Relaxed surfaces of ZnAlSiAsTe3 (Cm)

Miller indices refer to the conventional cell with roughly a = 13.6 Å, b = 4.1 Å, c = 7.1 Å, beta = 99.6°. A slab's termination, or an adsorbate's site, needn't be the most stable one. Unless it was free, the lattice is the bulk crystal's, which may come from another functional.

A (001) slab (4 Al, 4 As, 4 Si, 12 Te and 4 Zn atoms), relaxed in r2SCAN with the first 10 atoms held:
28
Lattice="7.1314 0 0 -2.2842 7.7422 0 0 0 28.4657" pbc="T T F"
As -0.046 2.091 12.043
As -1.188 5.962 12.043
Al 4.684 1.382 12.311
Al 3.542 5.253 12.311
Te 3.693 3.194 13.912
Te 2.551 7.065 13.912
Zn 1.174 2.45 14.233
Zn 0.032 6.322 14.233
Te 0.922 0.272 15.736
Te -0.22 4.143 15.736
Te -2.253 7.705 8.531
Te 6.086 3.406 8.568
Zn 4.461 5.255 8.915
Te 3.334 1.295 10.079
Te 2.095 5.325 10.134
Si 1.114 0.334 10.743
Si -0.088 4.118 10.747
Te 4.618 1.334 17.6
Te 3.387 5.27 17.568
Si 2.183 0.554 17.921
Si 0.949 4.58 17.927
As 1.109 2.422 19.137
Zn 3.515 3.159 19.226
As -0.037 6.315 19.307
Al 4.758 5.782 19.856
Al 5.997 1.631 19.954
Te 4.909 3.578 21.37
Te 3.81 7.423 21.565

A (010) slab (6 Al, 6 As, 6 Si, 18 Te and 6 Zn atoms), relaxed in r2SCAN with the first 14 atoms held:
42
Lattice="7.1937 0 0 -2.1673 13.5071 0 0 0 24.3502" pbc="T T F"
Te 4.805 0.951 11.166
Te 2.472 3.976 11.166
Zn 2.373 6.619 11.166
As 0.009 7.528 11.166
Al -0.123 10.043 11.166
Te 4.666 10.969 11.166
Si 4.964 13.42 11.166
As 1.093 0.775 13.184
Al 0.96 3.289 13.184
Te 5.75 4.216 13.184
Si 6.048 6.667 13.184
Te 3.721 7.705 13.184
Te 1.389 10.729 13.184
Zn 1.289 13.373 13.184
Te 5.217 11.175 6.366
Te 2.279 3.881 6.851
Te 4.87 0.757 7.002
As -0.183 7.337 7.162
Zn 2.003 6.301 7.595
Al -0.278 9.675 7.644
Si 4.72 13.17 7.713
Al 1.013 3.359 8.997
Te 5.746 4.171 9.097
Te 3.708 7.67 9.08
Zn 1.308 13.411 9.144
As 1.122 0.769 9.243
Si 6.053 6.635 9.182
Te 1.457 10.772 9.154
As 0.039 7.523 15.108
Te 2.54 4.019 15.196
Zn 2.392 6.658 15.206
Si 4.969 13.389 15.168
Te 4.792 0.916 15.27
Te 4.662 10.924 15.253
Al -0.071 10.113 15.353
Si 5.803 6.416 16.637
Al 0.805 2.921 16.706
Zn 0.92 13.054 16.755
As 0.901 0.584 17.188
Te 3.787 7.51 17.348
Te 1.196 10.635 17.5
Te 6.301 4.421 17.984

A (001) slab (2 Al, 2 As, 2 Si, 6 Te and 2 Zn atoms), relaxed in r2SCAN with the first 6 atoms held:
14
Lattice="4.0361 0 0 2.018 6.84 0 0 0 27.0155" pbc="T T F"
Te 2.018 4.446 10.959
Zn 2.018 1.82 11.279
Te 4.036 0.962 12.783
Te 4.036 4.728 14.233
Si 4.036 2.355 14.915
As 2.018 1.687 16.192
Te 4.036 3.543 7.123
Si 4.036 1.121 7.826
As 2.018 0.564 9.107
Al 4.036 4.897 9.348
Al 4.036 6.021 16.526
Te 2.018 5.539 18.152
Zn 2.018 2.813 18.409
Te 4.036 1.964 19.741

A (31-1) slab (4 Al, 4 As, 4 Si, 12 Te and 4 Zn atoms), relaxed in r2SCAN with the first 11 atoms held:
28
Lattice="8.2486 0 0 -3.9074 8.2565 0 0 0 25.6877" pbc="T T F"
Te 2.052 8.104 11.304
As 6.239 3.979 11.42
Te 2.215 4.155 11.364
Te -1.794 7.998 11.57
Al 4.149 8.023 12.799
Zn 0.052 3.901 12.888
Si 4.244 3.961 12.892
Te 3.985 1.872 14.183
Te 0.241 6.18 14.243
As 4.264 6.004 14.299
Te 0.139 1.766 14.449
Zn -0.701 8.14 8.11
Si 0.801 0.141 8.239
Te 4.302 2.205 8.433
Te 0.082 5.774 8.405
Te 3.977 6.252 8.432
As -0.043 2.236 8.617
Al -2.043 5.922 9.806
Zn 2.058 1.934 9.99
Si 6.289 1.969 10.026
Zn -1.9 5.473 15.54
Al 6.206 1.631 15.699
Si 2.253 6.02 15.776
Al 3.667 2.604 16.796
As 2.316 7.968 17.198
Te 6.051 3.668 17.388
Te 1.813 4.211 17.475
Te 3.69 0.151 17.774

A (111) slab (8 Al, 8 As, 8 Si, 24 Te and 8 Zn atoms), relaxed in r2SCAN with the first 18 atoms held:
56
Lattice="8.2486 0 0 0.0848 14.2626 0 0 0 27.6647" pbc="T T F"
Zn 1.923 3.496 11.337
Zn 1.965 10.627 11.337
Si 5.979 3.464 11.389
Si 6.021 10.595 11.389
Te 8.214 6.868 13.797
Te 8.256 14 13.797
Te 3.769 0.015 13.868
As 5.959 3.394 13.867
Te 3.811 7.146 13.868
As 6.001 10.526 13.867
Te 1.734 3.246 13.977
Te 1.777 10.377 13.977
Al 6.074 0.992 14.614
Al 6.117 8.124 14.614
Zn 3.898 4.627 14.671
Si 7.954 4.594 14.722
Si 7.996 11.725 14.722
Zn 3.94 11.758 14.671
Te 6.115 2.428 6.788
Te 3.882 11.394 6.754
Te 6.205 7.997 7.052
Te 2.425 3.268 7.21
As 2.525 7.774 7.224
Zn 0.293 8.43 8.112
Si 4.205 9.213 8.057
Zn 8.231 2.678 8.158
Si 4.226 1.634 8.288
Al 3.107 5.678 8.448
Al 3.976 13.268 8.519
Te 5.694 5.609 9.811
Te 6.151 12.939 10.246
Te 1.984 13.145 10.274
As 4.066 9.459 10.485
As 4.05 2.264 10.637
Te 1.649 5.956 10.584
Te 8.066 9.318 10.599
Te 8.009 2.106 10.669
Al 3.974 7.082 11.276
Al 4.112 14.195 11.37
As 7.88 4.592 17.047
Te 5.526 8.486 17.064
Te 1.904 8.116 17.24
As 8.069 11.599 17.162
Te 5.834 1.238 17.279
Te 1.923 0.942 17.351
Te 3.797 4.53 17.421
Te 3.745 11.686 17.356
Zn 6.021 12.888 17.447
Si 1.576 5.735 17.881
Zn 6.015 6.034 17.953
Al 7.893 9.082 17.952
Al 8.152 2.338 18.081
Si 1.612 12.893 18.367
Te 7.268 7.284 20.042
As 1.109 5.634 20.239
Te 8.13 3.354 20.526
